Relaxed structures: amorphous SiO2/HfO2 with an oxide layer of 75% Ac and 25% Ta

Each slab has the added oxide between SiO2 below and HfO2 above. Learned potentials melted, quenched and relaxed it. DFT then relaxed only its middle, for up to 12 steps.

A slab (Ac6Hf24O110Si24Ta2), relaxed in r2SCAN:
166
Lattice="10.5 0 0 0 10.5 0 0 0 30" pbc="T T F"
O 6.88 1.986 5.349
O 9.453 3.037 5.339
O 0.9 5.006 5.443
O 8.8 5.603 5.564
O 7.811 8.13 5.585
O 8.746 0.333 5.722
O 3.539 5.602 5.741
O 6.226 5.941 5.843
Si 8.409 1.913 5.925
O 4.389 0.881 6.002
O 4.967 3.49 6.048
Si 9.922 4.499 5.959
O 1.839 7.519 5.953
Si 2.026 5.938 6.206
Si 7.684 6.596 6.186
Si 5.539 1.998 6.272
O 10.185 8.838 6.272
Si 8.664 9.329 6.333
O 2.057 10.131 6.254
Si 4.941 5.082 6.359
Si 1.22 8.806 6.696
Si 3.386 0.126 7.043
O 8.416 2.32 7.496
O 10.035 4.465 7.588
O 3.985 9.291 7.729
O 5.978 1.661 7.818
O 1.813 5.718 7.807
O 7.998 6.759 7.8
O 8.048 9.364 7.853
O 4.933 5.23 7.963
O 3.024 1.074 8.287
O 1.264 8.725 8.317
O 1.68 3.224 8.385
Si 0.859 4.606 8.502
O 5.887 7.891 8.511
Si 7.259 2.281 8.612
Si 7.469 8.053 8.652
Si 4.512 8.521 9.03
O 6.746 3.751 9.115
Si 2.781 2.396 9.171
Si 5.257 4.381 9.29
O 4.178 3.16 9.478
O 3.294 7.584 9.511
Si 1.861 8.348 9.729
O 7.648 1.471 9.945
O 0.557 4.534 10.122
O 7.94 8.138 10.175
O 5.015 9.357 10.316
O 5.131 5.365 10.543
O 2.062 2.298 10.643
O 0.9 7.347 10.573
O 2.154 9.706 10.587
O 9.908 2.277 10.958
Si 0.718 3.204 11.136
Si 8.603 1.375 11.271
O 8.987 10.293 11.387
Si 8.176 8.912 11.581
O 2.761 5.868 11.739
Si 4.405 5.785 11.943
Si 5.219 8.895 11.862
Si 1.532 6.856 11.989
O 4.923 7.333 12.207
Si 2.476 9.798 12.194
O 6.733 9.248 12.273
O 8.949 7.874 12.51
O 7.873 1.842 12.634
O 1.068 3.568 12.65
O 2.139 8.241 12.644
O 4.108 9.832 12.593
O 1.907 0.502 12.992
Ac 3.482 2.471 13.008
O 4.612 4.701 13.066
O 0.488 6.385 13.147
Si 9.849 7.472 13.79
O 7.418 4.358 13.939
O 5.527 1.874 14.405
Ta 7.297 2.623 14.354
O 0.088 8.716 14.45
O 9.037 6.702 14.922
Ac 0.588 4.071 15.081
O 2.609 2.634 15.213
Ac 2.574 8.016 15.18
O 8.928 2.269 15.407
Ac 7.054 5.823 15.909
O 2.142 5.702 15.951
O 4.853 7.008 16.002
O 4.229 9.676 16.221
O 6.686 3.257 16.285
O 6.986 8.52 16.545
Ac 4.214 1.688 16.617
Ac 9.405 9.19 16.643
O 1.233 8.487 16.921
O 9.212 4.671 16.956
Ta 5.26 8.421 17.194
Hf 8.304 2.808 17.346
O 7.975 0.847 17.688
Hf 2.825 5.445 17.801
O 4.4 3.987 17.912
O 1.441 3.948 18.091
O 9.014 7.213 18.346
O 3.626 7.416 18.253
O 0.123 10.14 18.47
O 6.11 7.042 18.637
Hf 10.072 5.464 18.72
O 1.247 6.538 18.699
O 5.403 10.064 18.676
O 2.739 10.419 18.662
Hf 1.663 8.671 18.87
O 9.648 3.184 18.956
O 6.984 3 19.168
Hf 7.057 0.595 19.445
Hf 4.926 3.625 19.818
O 8.163 9.39 19.781
O 3.375 2.241 19.94
O 3.329 5.081 19.927
Hf 7.641 7.343 19.852
Hf 1.579 3.226 19.967
O 8.418 5.44 20.064
Hf 3.99 10.48 20.15
Hf 4.442 6.969 20.208
Hf 9.942 10.418 20.252
O 3.244 8.609 20.464
Hf 8.569 3.433 20.556
O 0.392 4.72 20.625
O 5.615 1.414 20.661
O 8.448 1.392 20.661
O 0.663 1.59 20.698
O 5.77 5.236 20.717
O 0.518 8.776 20.655
O 5.891 8.365 20.763
O 4.455 3.338 22.345
O 9.704 3.333 22.336
O 4.455 6.838 22.344
O 9.702 6.836 22.337
O 4.456 10.34 22.344
O 9.705 10.338 22.341
O 1.735 3.339 22.532
O 6.983 3.34 22.538
O 1.734 6.837 22.536
O 6.984 6.841 22.544
O 1.735 10.336 22.535
O 6.985 10.342 22.539
Hf 0.62 1.587 22.817
Hf 5.869 1.59 22.828
Hf 0.622 5.086 22.819
Hf 5.872 5.09 22.829
Hf 0.622 8.587 22.82
Hf 5.872 8.591 22.827
Hf 3.205 3.337 23.927
Hf 8.46 3.337 23.925
Hf 3.208 6.836 23.928
Hf 8.462 6.838 23.928
Hf 3.207 10.337 23.927
Hf 8.459 10.34 23.927
O 2.062 1.59 24.343
O 4.505 1.587 24.304
O 9.757 1.588 24.297
O 2.063 5.087 24.349
O 4.506 5.089 24.303
O 9.758 5.085 24.293
O 2.063 8.588 24.35
O 4.506 8.587 24.3
O 9.758 8.583 24.296
O 7.314 1.591 24.352
O 7.316 5.088 24.354
O 7.316 8.594 24.354

A slab (Ac6Hf24O110Si24Ta2), relaxed in r2SCAN:
166
Lattice="10.5 0 0 0 10.5 0 0 0 30" pbc="T T F"
O 8.882 0.385 5.068
O 0.942 1.291 5.161
O 3.593 0.827 5.295
O 0.524 9.231 5.29
O 6.196 0.616 5.38
O 0.556 6.672 5.522
Si 10.387 0.167 5.648
O 2.601 3.229 5.803
Si 7.65 1.052 5.913
Si 2.325 1.642 5.904
O 7.774 2.646 5.861
O 9.667 4.363 6.019
O 2.803 8.039 6.027
Si 1.197 8.036 6.143
O 5.389 7.23 6.21
Si 4.857 0.524 6.278
O 7.023 5.058 6.284
Si 8.195 3.984 6.64
O 4.294 5.002 6.615
Si 0.125 5.529 6.588
Si 5.708 5.776 6.871
Si 4.173 8.086 6.887
Si 2.924 4.26 7.018
O 4.696 9.592 6.98
O 1.544 5.079 7.248
O 10.269 0.291 7.258
O 7.701 0.554 7.465
O 2.305 1.253 7.507
O 4.858 1.587 7.536
O 9.619 6.216 7.682
O 0.794 8.129 7.74
O 8.339 3.732 8.236
O 8.791 8.791 8.162
Si 8.999 10.402 8.168
Si 3.509 1.893 8.414
O 3.242 3.494 8.423
O 3.883 7.493 8.381
Si 9.894 7.629 8.419
O 5.988 5.991 8.459
Si 4.939 6.787 9.404
O 9.139 0.388 9.707
Si 8.74 3.613 9.798
O 3.668 1.287 9.883
O 9.867 7.571 10.039
O 10.302 3.152 10.089
O 5.831 7.888 10.159
O 4.039 5.835 10.325
O 7.753 2.488 10.447
O 0.662 5.523 10.435
O 8.58 5.114 10.464
O 6.704 10.435 10.553
Si 7.997 0.902 10.77
Si 9.739 6.172 10.889
O 2.418 3.715 11.08
Si 0.819 4.023 11.055
Si 5.877 9.161 11.143
O 4.334 9.65 11.305
Si 3.636 0.658 11.401
Si 3.508 4.902 11.543
O 2.074 0.352 11.788
Ac 1.226 8.62 12.111
O 8.446 0.773 12.303
O 4.659 4.285 12.398
O 2.52 5.933 12.415
O 9.823 6.665 12.409
O 6.628 8.571 12.471
O 4.25 1.528 12.595
O 0.314 3.998 12.587
O 7.94 4.692 13.556
O 10.317 9.671 13.685
Ac 2.047 2.04 13.787
Hf 9.691 5.212 13.936
Si 2.514 6.163 14.04
Ta 9.033 0.463 14.145
Ac 5.981 3.396 14.134
Si 6.414 8.784 14.063
O 4.882 9.327 14.089
O 10.088 2.04 14.228
O 1.812 7.6 14.193
O 4.056 6.103 14.442
O 7.419 9.906 14.624
O 1.64 5.092 14.943
O 2.44 10.281 14.879
O 6.622 7.564 15.136
O 9.58 6.892 15.229
O 7.782 1.88 15.29
Si 3.923 9.838 15.29
O 3.571 3.158 15.438
O 9.27 4.5 15.911
O 9.62 0.168 16.062
O 4.676 0.508 16.121
Hf 5.005 6.598 16.074
Ac 0.658 8.722 16.137
Hf 9.52 2.562 16.211
O 6.422 5.169 16.19
O 3.897 8.475 16.235
O 1.033 2.713 16.313
Hf 8.197 6.257 16.524
Ta 2.393 4.063 16.606
O 3.821 5.265 17.084
Ac 7.285 0.112 17.225
O 8.644 7.966 17.752
Hf 4.149 1.162 18.016
O 8.854 1.982 18.016
O 5.826 2.164 18.009
O 5.393 7.109 18.041
O 2.127 7.429 17.955
O 3.021 2.873 18.119
O 2.577 10.172 18.129
O 8.118 5.148 18.228
Hf 3.997 8.483 18.321
O 1.413 4.764 18.382
O 5.222 10.007 18.594
Ac 5.693 4.434 18.662
Hf 1.797 6.444 19.565
Hf 8.971 8.338 19.746
O 8.246 10.3 19.716
Hf 1.899 3.18 19.847
O 0.335 9.032 19.754
O 0.691 1.328 19.932
Hf 9.179 1.75 19.938
O 10.326 6.534 19.924
Hf 8.973 5.041 19.986
Hf 1.863 10.197 20.018
O 3.328 1.41 20.082
O 10.369 3.585 20.132
O 3.182 4.92 20.145
O 3.151 8.356 20.17
O 7.665 3.269 20.305
O 7.666 6.739 20.359
O 5.086 3.238 21.383
O 5.076 6.692 21.435
O 5.113 10.189 21.467
O 8.498 1.39 21.906
O 8.505 8.602 21.882
Hf 4.136 1.46 22.001
O 2.55 3.164 21.95
Hf 4.069 4.993 22.038
O 8.484 4.965 21.981
O 2.584 6.676 22.02
Hf 4.113 8.418 22.046
O 2.607 10.196 22.003
Hf 7.008 3.207 22.293
Hf 7.007 6.711 22.292
Hf 7.007 10.208 22.296
O 6.117 1.458 22.918
O 0.092 3.199 22.949
O 6.119 4.959 22.91
O 6.117 8.458 22.919
O 0.092 6.704 22.952
O 0.091 10.202 22.96
Hf 9.529 1.456 23.665
Hf 9.531 4.957 23.652
Hf 9.529 8.457 23.661
O 3.17 1.454 23.838
O 3.172 4.958 23.837
O 3.174 8.457 23.849
Hf 1.843 3.204 23.885
Hf 1.844 6.705 23.887
Hf 1.844 10.202 23.891
O 8.315 3.206 24.012
O 8.313 6.701 24.008
O 8.313 10.202 24.018
O 0.804 1.457 24.734
O 0.804 4.952 24.725
O 0.803 8.451 24.732

A slab (Ac6Hf24O110Si24Ta2), relaxed in r2SCAN:
166
Lattice="10.5 0 0 0 10.5 0 0 0 30" pbc="T T F"
O 8.595 2.858 5.304
O 0.786 3.398 5.48
O 10.207 0.818 5.569
O 5.875 2.416 5.626
O 2.65 5.409 5.643
O 3.262 2.797 5.779
O 1.741 9.798 5.845
Si 10.053 2.413 5.907
O 3.583 8.041 5.853
O 4.184 0.282 6.065
Si 7.246 3.088 6.205
Si 2.167 3.931 6.184
Si 4.482 1.883 6.31
O 9.866 8.601 6.263
O 5.073 6.066 6.417
Si 3.209 9.513 6.44
Si 0.245 10.005 6.379
O 7.181 4.684 6.488
Si 3.532 6.531 6.457
O 7.477 7.368 6.454
Si 6.567 6.095 6.991
Si 8.673 8.107 7.287
O 10.048 2.59 7.517
O 7.49 2.323 7.615
O 2.063 4.099 7.818
O 4.572 2.184 7.899
O 2.935 6.519 7.977
O 3.147 9.309 8.042
O 0.291 10.341 7.969
O 8.343 9.506 8.081
Si 8.811 2.454 8.537
O 6.499 6.269 8.612
O 8.938 7.068 8.556
Si 2.335 5.307 8.889
Si 9.527 10.202 8.979
O 9.012 1.142 9.443
Si 4.313 2.727 9.413
Si 3.306 10.186 9.48
O 3.539 4.295 9.643
Si 7.665 6.835 9.599
O 8.737 3.622 9.671
O 3.479 1.328 9.751
O 1.192 5.361 9.984
O 4.556 9.383 10.078
O 7.019 8.156 10.253
O 9.739 9.332 10.298
O 1.897 10.217 10.326
O 5.524 3.003 10.393
O 1.163 2.578 10.661
O 7.95 5.749 10.809
Si 5.54 8.442 10.957
Si 1.126 4.139 11.115
Si 8.698 4.316 11.131
Si 1.634 1.067 11.276
O 4.891 7.024 11.298
O 10.182 4.483 11.751
Ac 5.179 4.826 11.929
Si 9.858 9.627 11.878
O 0.285 0.46 12.107
O 2.283 4.544 12.205
O 5.884 9.393 12.215
O 2.676 1.373 12.42
O 7.94 3.621 12.412
O 10.484 8.203 12.412
O 8.473 9.892 12.655
Si 7.067 9.361 13.307
Si 2.265 5.092 13.758
O 1.542 6.556 13.839
Si 0.542 7.82 13.864
O 7.202 7.925 13.96
Si 7.821 3.756 14.086
O 6.666 4.907 14.169
O 3.785 5.264 14.211
O 6.596 10.436 14.449
O 1.109 9.174 14.532
Ac 1.879 1.08 14.573
O 1.479 3.974 14.629
O 4.188 1.864 14.848
O 7.227 2.523 14.896
O 9.144 4.282 15.002
O 9.918 7.566 15.034
O 3.559 9.893 15.395
O 9.867 0.577 15.539
Ta 5.161 0.389 15.579
Ac 7.742 6.567 15.725
Ac 5.061 3.836 16.013
Ta 10.105 9.353 16.055
Hf 0.332 4.141 16.262
Ac 3.656 7.706 16.463
O 5.534 6.222 16.677
O 1.075 2.414 16.806
O 8.448 9.046 16.897
O 5.53 9.329 16.888
O 5.665 1.535 16.986
Ac 8.069 1.931 17.147
O 1.375 5.574 17.058
O 1.082 9.344 17.179
O 7.206 4.271 17.53
O 9.997 3.797 18.365
O 7.78 7.074 18.366
Hf 6.836 8.914 18.357
O 4.645 4.37 18.497
Hf 6.272 5.613 18.72
O 2.494 7.571 18.693
O 7.337 0.28 18.768
O 10.13 0.503 18.768
Hf 0.967 2.139 18.837
O 5.242 7.537 18.833
O 10.478 7.468 18.945
O 2.374 0.705 19.087
Hf 1.275 5.832 19.096
Hf 1.137 9.259 19.223
O 2.074 3.753 19.318
O 7.992 2.234 20.198
O 7.823 5.43 20.221
Hf 8.922 7.198 20.189
Hf 8.753 0.315 20.258
Hf 9.067 3.832 20.272
Hf 3.833 4.094 20.252
Hf 3.883 7.524 20.284
O 7.877 8.901 20.265
Hf 3.925 0.348 20.372
O 2.681 5.858 20.519
O 2.645 9.203 20.599
O 4.657 2.208 20.666
O 0.075 2.329 20.716
O 10.403 5.592 20.68
O 5.186 5.69 20.704
O 5.178 9.351 20.667
O 10.355 9.322 20.77
O 3.965 0.465 22.386
O 9.216 0.471 22.38
O 3.962 3.968 22.384
O 9.21 3.97 22.381
O 3.964 7.469 22.387
O 9.213 7.462 22.384
O 1.241 0.464 22.582
O 6.493 0.465 22.573
O 1.239 3.965 22.586
O 6.489 3.965 22.574
O 1.241 7.459 22.585
O 6.491 7.466 22.575
Hf 0.127 2.214 22.868
Hf 5.375 2.214 22.865
Hf 0.125 5.712 22.874
Hf 5.375 5.715 22.864
Hf 0.128 9.212 22.867
Hf 5.375 9.215 22.868
Hf 2.712 0.462 23.971
Hf 7.962 0.465 23.963
Hf 2.713 3.963 23.972
Hf 7.959 3.964 23.965
Hf 2.712 7.461 23.974
Hf 7.96 7.464 23.966
O 4.005 2.214 24.337
O 9.253 2.217 24.336
O 4.008 5.715 24.34
O 9.254 5.714 24.345
O 4.006 9.217 24.343
O 9.254 9.218 24.334
O 1.564 2.213 24.398
O 6.812 2.215 24.391
O 1.566 5.712 24.404
O 6.813 5.715 24.389
O 1.564 9.211 24.397
O 6.814 9.215 24.392

A slab (Ac6Hf24O110Si24Ta2), relaxed in r2SCAN:
166
Lattice="10.5 0 0 0 10.5 0 0 0 30" pbc="T T F"
O 8.186 3.61 5.348
O 2.804 2.815 5.367
O 5.684 2.677 5.514
O 4.209 0.537 5.578
O 9.304 6.249 5.604
O 7.726 0.898 5.732
O 0.268 4.088 5.688
O 0.856 7.983 5.789
Si 4.201 2.12 5.94
Si 7.235 2.443 6.023
Si 9.264 4.665 6.021
O 8.827 8.846 6.031
O 6.186 9.282 6.01
O 3.549 8.567 6.098
Si 1.425 3.113 6.258
Si 9.853 7.605 6.341
Si 4.667 9.713 6.398
Si 7.643 9.903 6.424
O 0.707 1.694 6.652
Si 2.077 8.446 6.773
O 1.689 9.894 7.378
O 4.124 2.274 7.546
O 7.365 2.613 7.645
O 1.978 3.761 7.644
O 8.797 4.752 7.576
Si 0.971 0.713 7.935
O 2.145 7.383 8.006
O 10.065 7.369 7.967
O 4.688 10.034 7.987
O 7.71 10.076 8.034
Si 2.926 2.761 8.513
Si 7.881 3.848 8.562
O 10.11 0.345 8.698
O 1.993 1.491 8.943
Si 0.854 7.152 8.97
Si 8.668 10.244 9.302
O 9.065 3.199 9.471
O 6.799 4.476 9.582
Si 4.555 10.192 9.64
O 3.524 3.585 9.746
O 1.128 5.816 9.846
O 4.758 1.315 10.031
O 0.659 8.316 10.14
O 8.721 8.798 10.094
O 3.137 9.779 10.208
O 8.144 0.866 10.331
O 5.737 9.457 10.534
Si 8.952 2.234 10.772
Si 4.265 2.616 10.803
Si 9.829 8.18 11.116
Si 6.797 4.253 11.22
O 10.351 1.87 11.371
Si 1.124 5.976 11.474
Ac 1.49 0.192 11.633
O 5.402 3.431 11.596
O 7.913 3.129 11.702
O 10.051 6.601 11.677
O 3.091 2.35 11.931
O 2.193 7.023 12.049
O 7.008 5.51 12.125
O 1.351 4.54 12.2
Si 5.644 9.317 12.18
O 9.884 9.143 12.394
O 4.583 8.121 12.503
O 5.244 0.201 12.883
O 7.094 8.825 12.881
Si 2.292 3.425 12.986
Si 3.107 7.878 13.113
O 2.397 9.293 13.499
O 1.304 2.297 13.653
Ac 8.728 5.113 13.768
O 3.421 3.9 13.983
Ac 5.341 2.229 14.1
Ta 8.574 8.977 14.054
O 9.162 2.855 14.183
O 9.219 0.193 14.514
O 3.219 7.002 14.468
O 9.484 7.423 14.471
Si 0.13 2.821 14.73
O 6.613 4.049 15.099
O 0.627 4.274 15.217
O 3.787 1.673 15.771
O 0.377 1.69 15.932
O 7.861 8.893 15.875
Ac 2.641 10.143 15.876
Si 9.743 0.475 16.059
O 6.189 6.779 16.052
Hf 4.081 7.059 16.215
O 4.831 8.966 16.189
O 8.538 5.428 16.421
O 0.166 9.689 16.4
Ta 6.753 5.049 16.619
Ac 2.572 3.523 16.664
O 4.375 5.203 16.944
O 8.523 0.921 17.001
Ac 9.989 7.431 17.085
O 2.434 7.893 17.157
Hf 6.478 8.533 17.307
O 6.429 4.184 18.296
O 4.933 7.344 18.351
O 7.796 7.359 18.421
O 3.754 10.218 18.651
O 1.199 3.115 18.753
O 3.875 3.454 18.758
O 6.616 9.948 18.77
Hf 8.187 0.798 18.978
O 8.632 2.861 19.026
O 9.778 10.082 18.965
Hf 3.209 8.331 19.089
Hf 4.676 5.301 19.173
O 2.75 6.294 19.403
O 10.161 6.418 19.39
Hf 5.062 0.027 20.128
O 6.518 1.641 20.091
Hf 10.323 3.02 20.17
Hf 8.299 6.687 20.24
O 1.48 8.523 20.202
Hf 2.727 3.012 20.315
Hf 7.173 3.556 20.267
O 6.451 5.502 20.312
O 1.186 1.453 20.619
Hf 1.23 6.404 20.648
Hf 0.289 10.153 20.614
O 8.891 4.667 20.848
O 4.336 8.694 20.754
O 9.219 1.242 20.869
O 3.906 1.438 20.889
O 1.12 4.464 20.887
O 3.924 4.628 20.931
O 9.188 8.351 20.957
O 2.474 3.098 22.505
O 7.725 3.106 22.508
O 2.48 6.603 22.504
O 7.728 6.602 22.509
O 2.478 10.109 22.508
O 7.729 10.102 22.509
O 5.003 3.101 22.702
O 10.253 3.103 22.704
O 5.006 6.604 22.705
O 10.256 6.601 22.698
O 5.007 10.103 22.699
O 10.255 10.102 22.706
Hf 3.888 1.351 22.992
Hf 9.141 1.352 22.992
Hf 3.892 4.852 22.988
Hf 9.139 4.852 22.992
Hf 3.893 8.354 22.99
Hf 9.141 8.351 22.993
Hf 1.226 3.101 24.091
Hf 6.474 3.101 24.092
Hf 1.227 6.601 24.087
Hf 6.478 6.601 24.095
Hf 1.227 10.102 24.094
Hf 6.476 10.102 24.092
O 0.078 1.353 24.52
O 2.52 1.354 24.468
O 5.327 1.351 24.518
O 7.768 1.355 24.463
O 0.08 4.855 24.517
O 2.522 4.851 24.458
O 5.329 4.852 24.517
O 7.771 4.854 24.467
O 0.08 8.349 24.518
O 2.521 8.354 24.46
O 5.33 8.356 24.52
O 7.771 8.352 24.465

A slab (Ac6Hf24O110Si24Ta2), relaxed in r2SCAN:
166
Lattice="10.5 0 0 0 10.5 0 0 0 30" pbc="T T F"
O 7.322 1.73 5.5
O 6.641 9.567 5.58
O 9.236 10.458 5.608
O 0.609 8.67 5.725
O 7.77 4.581 5.817
O 7.495 7.1 5.766
O 1.306 0.767 5.968
O 10.034 6.24 6.031
Si 7.697 0.242 6.052
O 2.22 6.694 6.225
O 4.83 7.526 6.167
Si 6.352 8.117 6.311
Si 0.179 10.134 6.263
O 3.028 2.708 6.439
Si 7.357 3.101 6.406
Si 8.454 5.959 6.408
O 4.219 4.967 6.528
Si 0.727 7.261 6.525
Si 3.73 6.478 6.792
O 5.844 3.1 7.024
Si 1.938 1.7 7.14
Si 4.263 3.494 7.194
O 8.655 2.882 7.335
O 7.672 0.173 7.686
O 0.671 2.4 7.941
O 6.643 8.289 7.894
O 0.143 10.117 7.893
O 8.443 6.073 8.041
O 0.541 7.594 8.126
O 2.887 0.908 8.227
O 3.634 6.554 8.389
Si 9.725 2.888 8.522
Si 7.491 9.409 8.695
O 3.903 3.24 8.787
Si 0.024 8.908 8.974
O 10.012 4.357 9.157
O 8.913 8.865 9.28
Si 3.558 1.76 9.45
Si 9.101 5.658 9.492
O 9.249 1.976 9.76
O 4.833 0.86 9.913
Si 3.826 7.102 9.9
O 4.143 8.717 9.946
O 6.67 9.603 10.065
O 10.14 6.595 10.344
O 0.878 8.918 10.3
O 7.757 5.487 10.385
O 5.085 6.311 10.518
Si 5.139 9.87 10.492
O 2.425 6.852 10.73
O 2.674 1.913 10.781
Si 0.912 7.415 11.032
Si 6.456 5.797 11.326
Si 9.394 1.661 11.353
O 0.385 1.071 11.614
O 8.224 0.675 11.77
Si 1.912 1.264 12.084
O 5.958 4.472 12.1
O 5.184 9.92 12.12
O 9.178 3.024 12.266
O 6.743 6.976 12.394
O 0.434 7.747 12.501
O 2.602 10.315 12.528
Ac 8.469 8.791 12.643
Ac 6.417 2.26 13.153
O 2.105 2.243 13.332
Si 4.043 10.044 13.324
O 2.292 5.965 13.739
Si 9.402 3.462 13.84
O 10.493 4.618 13.919
Ac 4.665 5.904 13.884
O 10.195 10.157 14.017
O 4.469 0.912 14.084
O 3.931 8.687 14.189
O 7.692 0.36 14.363
O 7.955 3.935 14.38
O 4.549 3.491 14.466
Ac 1.308 8.5 14.623
O 9.771 2.144 14.72
Si 1.297 5.165 14.707
O 9.137 7.732 14.712
Si 9.254 0.604 14.882
Ta 3.123 2.387 15.025
O 2.002 3.885 15.445
O 2.301 0.54 15.603
O 6.397 5.824 15.751
O 0.876 6.266 15.847
O 6.618 8.654 15.847
O 6.59 2.235 15.924
Hf 7.999 7.173 16.122
O 8.999 0.229 16.446
Hf 6.805 0.33 16.375
Hf 7.195 4.126 16.387
O 3.739 6.397 16.351
Hf 4.79 8.127 16.694
O 4.88 10.223 16.803
O 3.566 2.213 16.931
O 8.746 5.263 16.943
O 2.81 8.751 17.142
Ta 3.062 0.283 17.365
Hf 2.061 6.442 17.54
O 8.698 7.717 17.874
O 7.053 0.629 18.324
O 6.526 4.023 18.317
O 1.01 4.78 18.29
O 5.648 7.591 18.305
O 1.446 0.43 18.429
O 0.637 7.514 18.494
Hf 9.587 5.986 18.713
Ac 9.46 9.963 18.813
Ac 4.145 3.995 18.968
O 4.007 0.679 19.153
O 2.953 6.352 19.327
O 9.152 3.949 19.496
Hf 5.979 0.352 19.994
O 2.485 2.782 20.028
O 7.999 6.139 19.974
Hf 0.685 3.791 20.095
Hf 6.509 7.607 20.104
O 7.558 9.296 20.053
Hf 7.238 4.217 20.21
Hf 2.108 0.72 20.316
Hf 1.676 7.722 20.303
O 2.695 9.317 20.41
O 5.8 2.358 20.526
O 0.174 1.901 20.621
O 5.583 5.525 20.569
O 0.246 5.77 20.622
O 0.126 9.084 20.682
O 5.21 9.114 20.701
O 1.372 0.429 22.28
O 6.621 0.429 22.27
O 1.37 3.927 22.277
O 6.619 3.932 22.27
O 1.372 7.433 22.276
O 6.62 7.428 22.268
O 4.093 0.433 22.463
O 9.346 0.43 22.47
O 4.09 3.93 22.462
O 9.344 3.931 22.47
O 4.094 7.43 22.47
O 9.343 7.433 22.465
Hf 5.21 2.182 22.749
Hf 5.21 9.182 22.75
Hf 10.461 2.181 22.762
Hf 5.207 5.679 22.752
Hf 10.457 5.683 22.755
Hf 10.462 9.18 22.761
Hf 2.628 0.429 23.861
Hf 7.873 0.428 23.856
Hf 2.623 3.928 23.86
Hf 7.871 3.93 23.856
Hf 2.623 7.43 23.86
Hf 7.87 7.429 23.855
O 1.329 2.181 24.238
O 6.577 2.183 24.223
O 1.326 5.684 24.228
O 6.573 5.681 24.227
O 1.331 9.179 24.235
O 6.578 9.181 24.224
O 3.773 2.18 24.279
O 9.018 2.18 24.283
O 3.768 5.676 24.28
O 9.016 5.683 24.279
O 3.774 9.183 24.279
O 9.02 9.178 24.283
